Relaxed structures from a DFT study of these cases:
- Al on In's site with added H near the interface of amorphous HfO2 on amorphous In2O3
- Al on In's site near the interface of amorphous HfO2 on amorphous In2O3

They can include metastable forms and reference structures, such as a clean host or a free molecule. Learned potentials proposed many of the starting structures, and made any amorphous part.

A periodic cell (AlHf40In51O158, charge +2), relaxed in r2SCAN:
250
Lattice="11 0 0 0 11 0 0 0 26.2338" pbc="T T T"
O 10.893 9.511 0.02
Hf 7.733 8.165 0.198
Hf 5.643 5.458 0.311
O 9.539 7.161 0.256
O 5.86 9.483 0.278
O 0.004 4.586 0.437
In 1.842 5.689 0.507
O 3.944 6.423 0.541
In 9.845 0.258 0.635
O 1.077 0.837 0.601
O 7.741 0.909 0.758
O 2.733 3.683 1.01
O 2.806 9.664 1.146
In 5.738 0.356 1.4
In 0.776 2.915 1.432
In 4.342 8.281 1.383
O 3.787 1.274 1.613
O 6.556 7.193 1.652
O 8.686 9.352 1.67
O 9.918 2.005 1.926
In 10.74 8.31 1.877
In 7.936 2.875 2.057
O 5.634 4.585 2.099
O 1.514 7.2 2.055
In 2.136 0.141 2.478
O 6.116 2.014 2.677
In 4.216 3.067 2.698
O 1.028 4.722 2.95
O 0.227 10.142 3.08
O 8.248 4.682 3.231
O 1.364 1.933 3.329
In 7.477 9.173 3.304
O 5.62 10.169 3.251
In 6.418 5.979 3.45
O 4.324 7.461 3.388
In 10.193 5.335 3.667
In 2.409 6.4 3.733
O 10.025 7.435 3.739
In 10.299 1.428 3.952
O 8.269 1.957 4.112
O 3.532 4.507 4.179
O 7.107 7.599 4.527
O 2.686 10.526 4.538
In 6.353 0.931 4.583
O 4.335 1.981 4.665
In 1.614 3.571 4.678
In 4.276 9.031 4.848
O 10.438 3.439 4.862
In 0.795 9.52 5.029
O 7.895 10.382 4.95
O 2.282 7.995 5.218
In 8.258 3.658 5.398
O 6.392 5.021 5.401
O 1.309 5.539 5.612
In 8.912 7.536 5.597
O 10.728 0.428 5.718
In 4.806 3.686 5.828
O 9.265 5.528 5.861
In 3.2 0.84 6.148
O 6.705 2.418 6.22
O 5.11 10.674 6.204
O 1.832 2.554 6.489
O 10.347 8.837 6.483
O 4.636 7.904 6.689
In 8.994 10.527 6.663
In 2.655 6.688 6.915
In 10.844 4.813 7.031
In 6.03 6.318 7.093
O 7.604 7.797 7.245
O 4.185 5.174 7.253
O 4.217 2.303 7.469
O 9.698 3.064 7.538
In 0.317 1.552 7.553
O 1.881 10.888 7.653
In 6.012 1.336 7.849
In 5.698 9.313 7.97
O 7.411 10.738 8.086
O 1.55 4.952 8.251
O 10.107 0.07 8.427
O 1.538 7.638 8.354
In 2.961 3.53 8.547
O 7.226 5.188 8.597
In 0.389 9.304 8.576
O 10.088 5.907 8.864
O 4.705 10.954 9.029
In 8.252 7.12 9.129
In 8.54 3.425 9.29
O 5.957 7.763 9.332
O 1.444 2.139 9.4
In 2.652 0.315 9.645
O 6.613 2.387 9.573
O 9.568 8.759 9.642
O 10.006 4.852 9.925
In 1.294 6.175 9.902
In 8.628 10.753 9.982
O 4.004 4.143 10.209
In 5.952 4.61 10.175
O 1.38 9.884 10.423
O 9.36 1.923 10.609
In 5.592 0.756 10.848
O 6.708 9.912 10.818
O 2.963 7.055 10.954
In 0.325 2.818 11.116
Al 6.156 8.039 11.122
O 7.868 7.362 11.21
O 3.618 1.102 11.334
O 7.649 4.299 11.372
O 1.531 4.591 11.455
O 0.32 7.083 11.486
O 5.631 6.215 11.577
In 9.668 8.271 11.827
In 1.913 8.54 11.934
In 3.631 5.373 11.974
O 9.057 10.304 12.013
In 8.24 2.628 12.446
O 6.76 1.157 12.457
O 0.978 1.59 12.783
O 10.173 3.668 12.783
In 7.523 5.904 12.786
In 0.12 5.499 12.944
O 5.85 8.574 12.869
In 3.045 2.218 13.014
O 4.479 3.69 13.08
In 7.161 10.222 13.212
O 0.22 9.02 13.299
O 9.374 6.798 13.423
O 3.202 9.017 13.484
In 10.329 10.884 13.554
O 9.256 1.606 14.021
O 3.794 6.083 14.015
O 7.222 3.566 14.22
O 1.546 3.993 14.18
O 6.361 6.143 14.501
Hf 4.633 7.963 14.535
O 3.678 0.987 14.557
Hf 0.143 2.646 14.587
O 8.839 9.445 14.593
In 2.277 10.402 14.749
Hf 5.357 4.259 14.839
O 0.684 6.41 14.774
O 6.899 0.356 15.114
O 0.538 0.546 15.169
Hf 10.421 8.005 15.159
Hf 2.387 5.526 15.493
Hf 7.949 2.196 15.632
O 9.693 3.632 15.643
O 6.297 8.524 15.556
O 1.196 8.856 15.7
O 3.562 3.864 15.882
O 3.856 9.763 16.086
Hf 4.921 0.604 16.192
O 5.894 2.598 16.244
O 9.079 6.496 16.179
O 3.424 7.188 16.226
Hf 7.087 6.872 16.442
Hf 8.053 10.038 16.479
O 9.166 0.785 16.584
O 0.924 2.497 16.57
O 5.719 5.325 16.704
O 9.918 9.102 16.901
Hf 9.368 4.751 17.27
Hf 2.383 8.572 17.302
Hf 0.121 0.844 17.415
O 1.792 5.087 17.371
O 8.052 3.219 17.481
O 6.288 10.794 17.483
O 3.627 1.167 17.6
Hf 2.587 3.144 17.65
O 7.538 8.389 17.693
O 1.404 10.376 17.943
Hf 6.267 3.986 18.033
O 0.781 7.487 18.075
O 7.647 5.632 18.251
O 4.414 3.45 18.541
O 10.622 4.503 18.749
O 8.555 10.299 18.819
O 1.494 1.707 18.935
Hf 10.151 8.648 18.92
O 10.069 1.612 19.028
Hf 6.593 9.7 19.124
O 3.202 9.06 19.159
Hf 1.25 5.857 19.326
Hf 2.922 0.17 19.376
O 5.823 7.892 19.444
O 2.136 3.915 19.627
O 3.192 6.259 19.598
O 9.057 7.294 19.854
O 4.965 10.76 19.892
Hf 0.231 2.981 20.126
O 6.138 4.5 20.083
Hf 7.154 6.446 20.205
O 10.562 10.012 20.327
Hf 8.955 0.61 20.421
Hf 4.096 3.717 20.516
Hf 4.035 7.696 20.518
O 7.218 1.834 20.581
O 0.482 7.536 20.559
O 3.68 1.74 20.763
O 7.198 10.285 21.055
O 0.297 4.977 21.155
O 1.983 10.775 21.22
O 9.589 2.526 21.34
O 8.446 5.18 21.271
Hf 5.62 0.821 21.503
O 5.485 6.652 21.518
Hf 7.47 3.523 21.827
Hf 9.909 6.585 21.823
Hf 0.887 9.149 21.771
O 1.102 2.518 21.981
O 3.199 4.744 21.99
O 7.818 7.622 21.985
O 2.793 8.101 22.049
O 5.381 2.893 22.135
O 9.309 0.175 22.385
O 10.03 8.568 22.641
O 4.287 10.979 22.741
Hf 2.484 1.105 22.825
Hf 8.054 9.598 22.889
Hf 1.322 4.491 23
O 6.485 4.804 23.21
O 0.685 6.523 23.158
Hf 10.24 1.826 23.285
Hf 6.494 6.827 23.365
O 8.214 2.806 23.52
O 6.815 0.34 23.559
Hf 4.46 4.413 23.607
O 6.175 8.856 23.64
O 0.818 0.63 23.797
O 3.019 2.842 23.825
O 1.185 9.075 23.842
O 9.255 6.309 23.884
O 10.765 3.703 23.999
O 4.573 6.45 23.97
Hf 2.65 7.337 24.006
O 2.494 5.253 24.513
Hf 5.051 10.336 24.533
Hf 10.492 7.905 24.676
O 8.609 9.046 24.802
O 3.144 0.44 24.877
O 3.557 8.922 24.939
O 9.384 1.177 25.043
Hf 7.447 1.794 25.105
In 9.423 4.787 25.342
O 6.916 6.582 25.409
O 4.998 3.884 25.501
O 5.497 1.145 25.605
O 1.298 7.392 25.6
Hf 1.813 10.092 25.591
In 3.557 2.251 25.881
O 7.834 3.663 26.225

A periodic cell (AlHf40In51O158, charge +3, net moment 1 μB), relaxed in r2SCAN:
250
Lattice="11 0 0 0 11 0 0 0 26.2338" pbc="T T T"
O 10.884 9.488 0.035
Hf 7.712 8.168 0.19
Hf 5.574 5.477 0.298
O 9.518 7.168 0.294
O 5.858 9.497 0.265
O 10.961 4.556 0.48
In 1.839 5.614 0.485
In 9.79 0.211 0.604
O 1.083 0.783 0.578
O 3.885 6.441 0.593
O 7.725 0.899 0.732
O 2.701 3.642 0.995
O 2.724 9.548 1.228
In 0.752 2.805 1.282
In 5.75 0.359 1.39
In 4.399 8.3 1.416
O 3.788 1.244 1.597
O 6.5 7.249 1.676
O 8.65 9.379 1.668
O 9.909 1.952 1.879
In 10.651 8.369 1.897
In 7.942 2.865 2.029
O 5.594 4.603 2.083
O 1.456 7.172 2.106
In 2.144 0.146 2.483
O 6.122 2.019 2.661
In 4.21 3.052 2.687
O 1.089 5.032 2.902
O 8.235 4.693 3.136
O 0.22 10.178 3.097
O 1.382 2.022 3.237
O 5.602 10.162 3.224
In 7.447 9.156 3.311
In 6.451 5.955 3.435
O 4.298 7.502 3.426
In 10.146 5.369 3.59
O 9.996 7.471 3.715
In 10.318 1.428 3.902
In 2.481 6.452 3.858
O 8.291 1.98 4.096
O 3.534 4.504 4.17
O 7.114 7.576 4.53
O 2.68 10.56 4.521
In 6.361 0.939 4.567
O 4.343 1.993 4.641
In 1.619 3.616 4.644
O 10.487 3.48 4.686
In 4.276 9.066 4.882
O 7.902 10.394 4.923
In 0.808 9.575 5.062
O 2.28 8.046 5.306
In 8.288 3.639 5.413
O 6.412 5.016 5.39
O 1.362 5.561 5.622
In 8.929 7.543 5.603
O 10.725 0.466 5.694
O 9.284 5.52 5.727
In 4.818 3.696 5.817
In 3.215 0.864 6.132
O 6.707 2.417 6.191
O 5.12 10.684 6.165
O 1.825 2.557 6.44
O 10.359 8.856 6.484
In 9.001 10.552 6.644
O 4.647 7.917 6.701
In 10.835 4.869 6.993
In 2.674 6.709 7.018
In 6.05 6.337 7.072
O 7.609 7.838 7.224
O 4.222 5.181 7.268
O 4.224 2.313 7.445
O 9.671 3.091 7.427
In 0.326 1.565 7.534
O 1.887 10.876 7.607
In 6.036 1.366 7.84
In 5.752 9.329 7.952
O 7.435 10.768 8.056
O 1.58 4.964 8.198
O 10.135 0.068 8.41
In 2.963 3.534 8.527
O 10.115 6.184 8.529
O 1.616 7.642 8.515
O 7.267 5.188 8.573
In 0.396 9.281 8.575
O 4.728 10.967 8.976
In 8.301 7.125 9.083
In 8.597 3.45 9.279
O 5.968 7.742 9.286
O 1.466 2.132 9.38
In 2.671 0.31 9.586
O 6.639 2.412 9.555
O 9.598 8.776 9.693
In 0.917 6.04 9.828
O 10.245 4.511 10.037
In 8.663 10.773 9.995
In 5.956 4.63 10.115
O 4.038 4.035 10.204
O 1.386 9.916 10.42
O 9.312 1.854 10.609
O 6.747 9.898 10.709
In 5.632 0.729 10.806
In 0.291 2.841 11.087
O 2.972 7.022 11.075
Al 6.211 8.062 11.053
O 7.88 7.307 11.178
O 3.648 0.945 11.324
O 7.623 4.304 11.357
O 1.553 4.619 11.467
O 5.513 6.251 11.511
O 0.439 7.111 11.527
In 9.684 8.262 11.833
In 3.582 5.175 11.963
In 1.912 8.645 11.955
O 9.032 10.272 12.061
In 8.229 2.612 12.431
O 6.752 1.129 12.45
O 0.987 1.624 12.766
O 10.155 3.667 12.803
In 7.572 5.868 12.764
O 5.901 8.591 12.787
In 3.078 2.045 12.978
In 0.156 5.48 13.001
O 4.475 3.541 13.067
O 0.219 9.029 13.32
In 7.163 10.232 13.272
O 9.406 6.783 13.387
O 3.222 8.961 13.521
In 10.327 10.887 13.578
O 9.252 1.608 14.03
O 3.815 5.894 13.995
O 7.211 3.563 14.205
O 1.485 4.055 14.212
Hf 4.707 7.761 14.329
O 6.344 6.141 14.405
O 3.726 0.903 14.565
Hf 0.141 2.652 14.594
O 8.819 9.428 14.651
Hf 5.312 4.221 14.815
O 0.684 6.446 14.815
In 2.31 10.353 14.819
O 6.917 0.366 15.148
O 0.57 0.55 15.166
Hf 10.417 8.018 15.204
Hf 2.377 5.534 15.522
O 6.124 8.477 15.504
Hf 7.946 2.228 15.635
O 9.685 3.651 15.648
O 1.173 8.873 15.757
O 3.539 3.84 15.884
O 3.413 7.243 16.108
O 9.05 6.519 16.152
Hf 4.911 0.62 16.264
O 5.888 2.622 16.251
Hf 7.052 6.91 16.407
O 3.723 9.923 16.38
Hf 8.093 10.102 16.534
O 9.194 0.825 16.601
O 0.921 2.512 16.578
O 5.713 5.346 16.639
O 9.907 9.093 16.952
Hf 9.357 4.783 17.267
Hf 2.419 8.572 17.325
Hf 0.135 0.856 17.438
O 1.822 5.118 17.403
O 8.043 3.254 17.485
O 6.319 10.853 17.516
O 7.441 8.429 17.637
O 3.639 1.262 17.667
Hf 2.581 3.15 17.671
Hf 6.254 4.034 18.013
O 1.342 10.344 18.037
O 0.781 7.477 18.108
O 7.617 5.678 18.23
O 4.399 3.557 18.542
O 10.617 4.517 18.746
O 8.559 10.284 18.832
O 1.479 1.71 18.948
O 10.059 1.611 19.037
Hf 10.22 8.672 18.963
Hf 6.582 9.702 19.134
O 3.187 9.034 19.214
Hf 1.252 5.864 19.348
Hf 2.909 0.164 19.381
O 5.823 7.897 19.49
O 3.202 6.241 19.647
O 2.121 3.914 19.651
O 9.067 7.318 19.844
O 4.954 10.764 19.886
Hf 0.216 2.99 20.126
O 6.162 4.508 20.083
Hf 7.163 6.454 20.209
Hf 8.95 0.604 20.431
O 10.553 10.033 20.398
Hf 4.089 3.747 20.517
O 7.214 1.831 20.59
O 0.493 7.561 20.603
Hf 4.034 7.689 20.564
O 3.681 1.757 20.757
O 7.186 10.281 21.061
O 0.287 4.992 21.169
O 2.001 10.77 21.229
O 9.582 2.532 21.343
O 8.452 5.193 21.28
Hf 5.605 0.833 21.487
O 5.495 6.631 21.554
Hf 7.474 3.526 21.818
Hf 9.906 6.603 21.835
Hf 0.892 9.166 21.821
O 1.094 2.525 21.987
O 3.195 4.752 22.017
O 7.829 7.625 21.993
O 5.38 2.907 22.132
O 2.8 8.09 22.107
O 9.279 0.186 22.401
O 10.033 8.573 22.682
O 4.289 10.983 22.742
Hf 2.481 1.104 22.82
Hf 8.048 9.598 22.896
Hf 1.314 4.491 23.003
O 6.501 4.785 23.238
O 0.663 6.51 23.203
Hf 10.242 1.821 23.274
Hf 6.52 6.805 23.379
O 8.223 2.806 23.514
O 6.813 0.323 23.569
Hf 4.473 4.395 23.607
O 0.807 0.592 23.75
O 6.176 8.835 23.657
O 3.031 2.823 23.831
O 9.223 6.306 23.905
O 1.19 9.038 23.894
O 10.779 3.687 24.029
O 4.595 6.421 24.035
Hf 2.66 7.316 24.05
O 2.485 5.232 24.535
Hf 5.05 10.327 24.526
Hf 10.485 7.88 24.704
O 8.607 9.05 24.821
O 3.128 0.404 24.887
O 9.391 1.179 25.038
O 3.565 8.899 24.987
Hf 7.445 1.784 25.081
In 9.399 4.752 25.327
O 6.908 6.57 25.442
O 4.978 3.88 25.516
O 5.487 1.145 25.588
Hf 1.824 10.048 25.622
O 1.29 7.355 25.655
In 3.575 2.225 25.866
O 7.833 3.631 26.207

A periodic cell (AlHf40In51O158, charge +3, net moment 1 μB), relaxed in r2SCAN:
250
Lattice="11 0 0 0 11 0 0 0 26.2338" pbc="T T T"
O 10.881 9.478 0.039
Hf 7.714 8.142 0.224
Hf 5.606 5.462 0.346
O 9.519 7.162 0.309
O 5.844 9.476 0.278
O 10.988 4.542 0.452
In 1.851 5.617 0.505
In 9.794 0.207 0.61
O 1.084 0.779 0.569
O 3.904 6.423 0.575
O 7.731 0.879 0.722
O 2.719 3.641 0.99
O 2.731 9.559 1.209
In 0.765 2.802 1.271
In 5.77 0.338 1.413
In 4.385 8.282 1.417
O 3.808 1.24 1.605
O 6.5 7.197 1.667
O 8.641 9.371 1.692
O 9.908 1.956 1.865
In 10.657 8.381 1.927
In 7.951 2.886 2.038
O 5.606 4.592 2.124
O 1.475 7.207 2.102
In 2.156 0.157 2.479
O 6.141 2.013 2.65
In 4.221 3.045 2.707
O 1.093 5.079 2.869
O 8.287 4.768 2.962
O 0.231 10.209 3.084
O 1.403 2.048 3.217
O 5.662 10.178 3.272
O 4.282 7.544 3.424
In 7.507 9.166 3.39
In 6.543 5.93 3.455
In 10.143 5.411 3.587
O 10.003 7.526 3.762
In 10.33 1.47 3.887
In 2.479 6.488 3.872
O 8.296 2.043 4.108
O 3.539 4.502 4.171
O 2.71 10.594 4.513
In 6.392 0.964 4.586
In 1.614 3.661 4.629
O 7.158 7.561 4.562
O 4.407 1.985 4.662
O 10.498 3.505 4.656
In 4.282 9.082 4.9
O 7.912 10.439 4.99
In 0.82 9.632 5.057
O 2.277 8.094 5.323
O 6.455 4.965 5.401
In 8.336 3.595 5.543
O 9.247 5.525 5.646
O 1.345 5.619 5.58
O 10.735 0.525 5.675
In 8.96 7.555 5.721
In 4.829 3.688 5.835
In 3.258 0.88 6.151
O 5.135 10.664 6.243
O 6.753 2.353 6.262
O 1.901 2.592 6.391
O 10.374 8.943 6.482
O 4.641 7.895 6.697
In 9.008 10.614 6.695
In 10.795 5.016 6.983
In 2.68 6.744 7.032
In 6.059 6.32 7.081
O 4.22 5.187 7.231
O 7.526 7.92 7.243
O 9.673 3.181 7.404
In 0.381 1.671 7.474
O 4.251 2.328 7.5
O 1.933 10.912 7.588
In 6.064 1.378 7.943
In 5.721 9.313 7.969
O 1.578 5.035 8.138
O 10.223 0.182 8.342
O 10.063 6.505 8.276
O 7.476 10.766 8.261
In 2.99 3.628 8.537
In 0.446 9.3 8.516
O 7.29 5.216 8.575
O 1.734 7.704 8.595
In 8.252 7.233 9.116
O 4.767 10.993 9.087
O 1.496 2.209 9.322
In 8.717 3.589 9.337
O 5.926 7.781 9.361
In 2.66 0.401 9.584
O 6.664 2.445 9.631
O 9.638 8.93 9.639
In 0.688 6.093 9.684
In 8.895 10.948 9.969
O 10.441 4.433 10.068
In 6.033 4.525 10.137
O 4.048 4.254 10.163
O 1.362 10.014 10.387
O 9.395 1.9 10.621
In 5.463 0.84 10.934
In 0.377 2.88 11.096
Al 5.439 7.851 11.133
O 7.999 7.39 11.163
O 3.513 1.268 11.316
O 7.787 4.314 11.327
O 3.644 7.476 11.256
O 5.744 9.67 11.321
O 0.543 7.154 11.443
O 1.698 4.696 11.556
O 5.724 6.07 11.589
In 9.776 8.293 11.738
In 2.043 8.65 11.781
In 3.664 5.431 11.94
O 8.902 10.238 11.976
O 6.887 1.037 12.309
In 8.271 2.62 12.418
In 7.619 5.998 12.659
O 0.929 1.595 12.775
O 10.205 3.686 12.896
In 0.223 5.496 12.897
In 2.962 2.318 13.064
O 4.479 3.705 13.066
O 5.86 8.358 13.08
O 0.225 9.073 13.239
In 7.079 10.113 13.176
O 9.514 6.813 13.37
O 3.115 9.094 13.521
In 10.23 10.85 13.531
O 9.221 1.567 14.012
O 3.934 6.071 14.13
O 7.135 3.313 14.169
O 1.597 3.926 14.215
O 6.714 5.888 14.515
O 3.629 1.006 14.567
Hf 0.102 2.638 14.566
O 8.77 9.357 14.588
O 0.778 6.411 14.729
Hf 4.409 8.049 14.694
In 2.157 10.458 14.723
Hf 5.397 4.224 14.789
O 6.831 0.272 15.079
Hf 10.376 7.878 15.07
O 0.448 0.56 15.175
Hf 2.422 5.456 15.505
Hf 7.919 2.151 15.635
O 9.635 3.543 15.68
O 6.141 8.363 15.691
O 1.014 8.916 15.744
O 3.591 3.811 15.907
O 3.746 9.748 16.066
Hf 4.87 0.61 16.173
O 9.15 6.404 16.156
O 5.877 2.536 16.28
O 3.26 7.205 16.271
Hf 7.103 6.747 16.361
Hf 8.007 10.032 16.429
O 9.138 0.707 16.583
O 0.92 2.505 16.583
O 5.674 5.304 16.679
O 9.832 8.944 16.909
Hf 9.359 4.694 17.294
Hf 2.259 8.599 17.335
Hf 0.089 0.884 17.425
O 1.8 5.064 17.383
O 8.012 3.178 17.503
O 6.242 10.7 17.453
O 3.59 1.108 17.613
O 7.72 8.344 17.613
Hf 2.584 3.129 17.658
Hf 6.235 3.966 18.02
O 1.26 10.356 18.009
O 0.741 7.465 18.116
O 7.634 5.609 18.223
O 4.415 3.377 18.568
O 10.628 4.48 18.766
O 8.553 10.278 18.829
O 10.044 1.614 19.032
O 1.488 1.701 18.956
Hf 10.144 8.628 18.987
O 3.171 9.079 19.131
Hf 6.597 9.69 19.13
Hf 1.254 5.837 19.347
O 5.862 7.86 19.332
Hf 2.909 0.166 19.406
O 2.15 3.908 19.644
O 3.179 6.295 19.61
O 9.03 7.285 19.877
O 4.97 10.694 19.931
Hf 0.231 2.968 20.141
O 6.124 4.487 20.086
Hf 7.144 6.415 20.213
Hf 8.953 0.587 20.439
O 10.525 9.995 20.396
Hf 4.101 3.665 20.535
Hf 4.038 7.738 20.496
O 7.211 1.8 20.593
O 0.451 7.529 20.586
O 3.678 1.693 20.785
O 7.208 10.244 21.063
O 0.3 4.959 21.168
O 1.968 10.746 21.232
O 9.594 2.497 21.348
O 8.456 5.149 21.255
O 5.492 6.722 21.491
Hf 5.641 0.774 21.55
Hf 7.47 3.498 21.82
Hf 0.878 9.131 21.815
Hf 9.899 6.561 21.853
O 1.111 2.499 21.989
O 3.212 4.717 21.996
O 7.831 7.578 22.019
O 2.79 8.085 22.044
O 5.386 2.852 22.153
O 9.285 0.16 22.41
O 10.024 8.541 22.688
Hf 2.484 1.076 22.835
O 4.266 10.935 22.751
Hf 8.06 9.568 22.906
Hf 1.33 4.465 23.002
O 6.468 4.807 23.164
O 0.691 6.497 23.169
Hf 10.246 1.799 23.284
Hf 6.474 6.82 23.383
O 6.788 0.331 23.526
O 8.22 2.81 23.518
Hf 4.462 4.388 23.616
O 6.173 8.846 23.647
O 0.81 0.581 23.777
O 3.031 2.808 23.833
O 9.267 6.272 23.922
O 1.182 9.027 23.881
O 10.787 3.666 24.017
O 4.557 6.433 23.957
Hf 2.639 7.308 24.016
O 2.498 5.221 24.521
Hf 5.037 10.309 24.545
Hf 10.481 7.865 24.72
O 8.594 9.027 24.831
O 3.135 0.402 24.9
O 9.383 1.164 25.034
O 3.551 8.889 24.964
Hf 7.44 1.782 25.092
In 9.413 4.719 25.333
O 6.889 6.568 25.424
O 5.004 3.883 25.513
O 5.496 1.126 25.593
O 1.288 7.333 25.638
Hf 1.815 10.047 25.617
In 3.596 2.222 25.877
O 7.827 3.616 26.193

A periodic cell (AlHf40In51O158, charge +4), relaxed in r2SCAN:
250
Lattice="11 0 0 0 11 0 0 0 26.2338" pbc="T T T"
O 7.822 3.687 0.006
O 10.896 9.497 0.023
Hf 7.733 8.156 0.203
Hf 5.688 5.427 0.33
O 9.54 7.153 0.265
O 5.866 9.472 0.281
O 0.023 4.566 0.44
In 1.884 5.641 0.457
O 3.976 6.393 0.532
In 9.828 0.243 0.631
O 1.079 0.811 0.604
O 7.738 0.916 0.752
O 2.739 3.66 1.009
O 2.772 9.6 1.18
In 5.751 0.343 1.407
In 0.779 2.877 1.399
In 4.369 8.261 1.365
O 3.793 1.25 1.609
O 6.572 7.164 1.648
O 8.682 9.357 1.668
O 9.92 1.989 1.919
In 10.721 8.314 1.882
O 1.484 7.127 2.04
In 7.94 2.87 2.07
O 5.642 4.559 2.117
In 2.146 0.131 2.488
O 6.125 1.993 2.686
In 4.221 3.041 2.708
O 1.037 4.778 2.954
O 0.235 10.135 3.079
O 8.253 4.679 3.228
O 1.378 1.955 3.307
In 7.484 9.169 3.314
O 5.623 10.154 3.253
O 4.328 7.458 3.376
In 6.435 5.962 3.456
In 10.18 5.35 3.676
In 2.447 6.398 3.746
O 10.03 7.448 3.742
In 10.309 1.424 3.943
O 8.282 1.961 4.124
O 3.533 4.495 4.177
O 7.114 7.589 4.527
O 2.686 10.527 4.538
In 6.358 0.924 4.591
O 4.338 1.974 4.667
In 1.622 3.576 4.681
O 10.459 3.447 4.822
In 4.284 9.033 4.839
In 0.797 9.521 5.035
O 7.898 10.38 4.955
O 2.288 7.994 5.207
In 8.27 3.648 5.42
O 6.402 5.004 5.402
O 1.324 5.54 5.615
In 8.912 7.542 5.609
O 10.732 0.431 5.711
In 4.812 3.674 5.833
O 9.278 5.53 5.852
In 3.203 0.835 6.15
O 6.709 2.407 6.226
O 5.115 10.667 6.202
O 1.833 2.556 6.484
O 10.348 8.84 6.488
O 4.637 7.894 6.682
In 8.995 10.536 6.665
In 2.668 6.693 6.917
In 10.854 4.832 7.035
In 6.032 6.306 7.076
O 7.589 7.798 7.246
O 4.187 5.167 7.253
In 0.32 1.553 7.545
O 4.214 2.294 7.472
O 9.69 3.079 7.504
O 1.878 10.881 7.641
In 6.009 1.324 7.848
In 5.698 9.302 7.961
O 7.413 10.73 8.102
O 1.548 4.952 8.257
O 10.109 0.076 8.423
O 1.546 7.64 8.355
In 2.961 3.529 8.545
O 7.224 5.191 8.595
In 0.382 9.3 8.568
O 10.079 5.917 8.876
O 4.71 10.94 9.026
In 8.223 7.13 9.137
In 8.532 3.42 9.266
O 1.443 2.135 9.393
O 5.961 7.775 9.354
In 2.651 0.303 9.628
O 6.61 2.389 9.566
O 9.553 8.761 9.636
O 10 4.854 9.908
In 1.312 6.181 9.901
In 8.632 10.762 9.978
O 3.999 4.147 10.211
In 5.948 4.606 10.167
O 1.364 9.887 10.415
O 9.36 1.927 10.593
In 5.589 0.76 10.835
O 6.694 9.905 10.87
O 2.967 7.063 10.979
In 0.33 2.805 11.11
Al 6.138 8.035 11.148
O 7.857 7.368 11.231
O 3.615 1.081 11.32
O 7.654 4.303 11.358
O 1.533 4.589 11.446
O 0.316 7.083 11.475
O 5.628 6.209 11.588
In 9.665 8.278 11.806
In 1.89 8.553 11.926
In 3.631 5.37 11.981
O 9.055 10.312 12.008
In 8.241 2.625 12.427
O 6.744 1.176 12.451
O 0.992 1.601 12.79
O 10.171 3.665 12.774
In 7.532 5.888 12.778
In 0.136 5.492 12.926
O 5.819 8.564 12.912
In 3.06 2.196 12.988
O 4.464 3.687 13.082
In 7.141 10.233 13.177
O 0.195 9.015 13.299
O 9.383 6.793 13.416
O 3.142 9.018 13.508
In 10.302 10.873 13.574
O 9.249 1.607 14.014
O 3.824 6.074 14.044
O 7.211 3.552 14.212
O 1.516 4.033 14.181
O 6.412 6.119 14.513
Hf 4.575 7.981 14.55
O 3.676 0.987 14.557
Hf 0.139 2.652 14.572
O 8.794 9.427 14.588
O 0.705 6.451 14.745
Hf 5.348 4.256 14.835
In 2.246 10.427 14.753
O 6.887 0.35 15.11
Hf 10.355 7.946 15.112
O 0.521 0.56 15.172
Hf 2.374 5.519 15.494
Hf 7.941 2.206 15.618
O 9.685 3.617 15.645
O 6.232 8.493 15.625
O 1.084 8.904 15.74
O 3.553 3.859 15.882
O 3.817 9.767 16.079
Hf 4.911 0.616 16.189
O 5.884 2.593 16.24
O 9.067 6.457 16.151
O 3.35 7.218 16.215
Hf 7.074 6.827 16.418
Hf 8.038 10.07 16.461
O 9.171 0.774 16.577
O 0.934 2.517 16.561
O 5.689 5.32 16.707
O 9.864 9.007 16.897
Hf 9.368 4.735 17.276
Hf 2.353 8.592 17.322
Hf 0.118 0.889 17.425
O 1.788 5.095 17.374
O 8.042 3.213 17.478
O 6.281 10.786 17.483
O 3.615 1.154 17.603
Hf 2.587 3.158 17.653
O 7.582 8.399 17.658
Hf 6.261 3.983 18.036
O 1.328 10.37 17.972
O 0.783 7.494 18.094
O 7.643 5.635 18.236
O 4.419 3.429 18.547
O 10.625 4.509 18.756
O 8.572 10.3 18.813
O 1.497 1.724 18.939
O 10.063 1.634 19.031
Hf 10.186 8.663 18.956
O 3.205 9.095 19.132
Hf 6.607 9.72 19.137
Hf 1.257 5.864 19.335
Hf 2.928 0.192 19.392
O 5.852 7.889 19.38
O 2.149 3.931 19.632
O 3.189 6.307 19.586
O 9.057 7.317 19.842
O 4.975 10.736 19.925
Hf 0.234 2.995 20.136
O 6.14 4.508 20.085
Hf 7.173 6.442 20.201
Hf 8.963 0.619 20.433
O 10.554 10.032 20.367
Hf 4.107 3.702 20.521
Hf 4.037 7.744 20.493
O 7.221 1.835 20.583
O 0.474 7.558 20.569
O 3.689 1.732 20.769
O 7.222 10.286 21.057
O 0.307 4.989 21.162
O 8.469 5.182 21.25
O 1.985 10.783 21.223
O 9.594 2.533 21.35
Hf 5.641 0.817 21.536
O 5.505 6.728 21.484
Hf 7.484 3.527 21.82
Hf 9.915 6.592 21.836
Hf 0.89 9.167 21.794
O 1.113 2.528 21.982
O 3.217 4.749 21.983
O 7.84 7.616 21.994
O 2.8 8.122 22.034
O 5.392 2.887 22.145
O 9.305 0.191 22.402
O 10.037 8.575 22.661
Hf 2.486 1.109 22.832
O 4.281 10.978 22.751
Hf 8.07 9.606 22.898
Hf 1.339 4.487 22.996
O 6.481 4.837 23.158
O 0.714 6.534 23.152
Hf 10.245 1.837 23.297
Hf 6.491 6.852 23.367
O 6.808 0.362 23.542
O 8.216 2.84 23.533
Hf 4.472 4.417 23.601
O 6.184 8.877 23.634
O 0.816 0.631 23.793
O 3.027 2.846 23.825
O 9.288 6.305 23.893
O 4.566 6.468 23.914
O 1.198 9.076 23.859
O 10.784 3.711 24.007
Hf 2.66 7.347 23.991
O 2.514 5.255 24.51
Hf 5.05 10.339 24.536
Hf 10.495 7.908 24.69
O 8.611 9.046 24.812
O 3.141 0.437 24.89
O 3.563 8.918 24.958
O 9.381 1.195 25.05
Hf 7.443 1.813 25.108
In 9.433 4.782 25.351
O 6.914 6.582 25.395
O 5.025 3.879 25.487
O 5.502 1.138 25.607
O 1.303 7.367 25.605
Hf 1.82 10.087 25.608
In 3.583 2.249 25.878
